Relaxed structures: Fm-3m Ag(111) on Pnna SnWO4(010)

4 cells of Ag(111) on 1 of SnWO4(010), with [1-21] along [001]; the film is strained by −0.4% and −3.6% in the plane and +1.8% along its normal. The learned potential PET-MAD placed the film on the substrate, for up to three pairs of terminations. DFT then relaxed up to 6 Å on each side of the interface, with the rest of the substrate held and the rest of the film rigid, and the same atoms of each slab alone.

The interface (Ag20O32Sn8W8), relaxed in r2SCAN+rVV10:
68
Lattice="4.9797 0 0 0 5.5638 0 0 0 48" pbc="T T F"
Sn 3.763 3.904 6.824
O 4.376 2.086 7.673
O 0.465 4.723 7.721
O 2.319 0.748 8.806
O 2.748 3.66 8.762
W 3.699 1.724 9.338
W 1.234 4.558 9.38
O 4.814 0.427 9.916
O 0.26 3.183 9.947
O 2.979 2.248 11.008
O 1.988 5.019 11.071
Sn 1.387 1.391 12.239
Sn 3.593 4.173 12.239
O 2.982 0.553 13.455
O 1.998 3.335 13.455
O 0.001 2.081 14.598
O 4.978 4.863 14.598
W 3.735 0.894 15.156
W 1.245 3.675 15.156
O 2.489 2.081 15.713
O 2.491 4.863 15.713
O 4.487 0.553 16.856
O 0.492 3.335 16.856
Sn 1.103 1.391 18.073
Sn 3.877 4.173 18.073
O 4.487 2.229 19.289
O 0.492 5.011 19.289
O 2.489 0.701 20.432
O 2.491 3.483 20.432
W 3.735 1.888 20.989
W 1.245 4.67 20.989
O 0.001 0.701 21.547
O 4.978 3.483 21.547
O 2.982 2.229 22.69
O 1.998 5.011 22.69
Sn 1.387 1.391 23.906
Sn 3.593 4.173 23.906
O 2.983 0.534 25.087
O 2.024 3.303 25.164
O 4.74 2.359 26.212
O 0.145 5.11 26.225
W 3.756 0.986 26.764
W 1.283 3.828 26.815
O 2.262 1.926 27.401
O 2.624 4.843 27.382
O 4.531 0.791 28.431
O 0.587 3.441 28.476
Sn 1.198 1.642 29.291
Ag 2.186 0.039 31.556
Ag 4.676 4.209 31.575
Ag 4.655 1.43 31.722
Ag 2.208 2.845 31.666
Ag 3.8 0.03 34.016
Ag 3.815 2.818 34.047
Ag 1.318 4.218 33.996
Ag 1.331 1.424 34.062
Ag 0.458 0.034 36.426
Ag 2.948 1.425 36.426
Ag 0.458 2.816 36.426
Ag 2.948 4.207 36.426
Ag 2.089 0.031 38.81
Ag 4.579 1.422 38.81
Ag 2.089 2.813 38.81
Ag 4.579 4.204 38.81
Ag 3.724 0.032 41.221
Ag 1.234 1.423 41.221
Ag 3.724 2.814 41.221
Ag 1.234 4.205 41.221

The strained slab of Fm-3m Ag(111) alone (Ag20), relaxed in r2SCAN+rVV10:
20
Lattice="4.9797 0 0 0 5.5638 0 0 0 23.04" pbc="T T F"
Ag 2.188 0.016 6.727
Ag 4.679 1.407 6.724
Ag 2.188 2.798 6.725
Ag 4.678 4.189 6.726
Ag 3.815 0.015 9.134
Ag 1.326 1.406 9.135
Ag 3.815 2.797 9.135
Ag 1.325 4.187 9.134
Ag 0.455 0.017 11.521
Ag 2.945 1.408 11.521
Ag 0.455 2.799 11.521
Ag 2.945 4.19 11.521
Ag 2.087 0.015 13.904
Ag 4.576 1.406 13.904
Ag 2.087 2.797 13.904
Ag 4.576 4.188 13.904
Ag 3.721 0.015 16.316
Ag 1.232 1.406 16.316
Ag 3.721 2.797 16.316
Ag 1.232 4.188 16.316
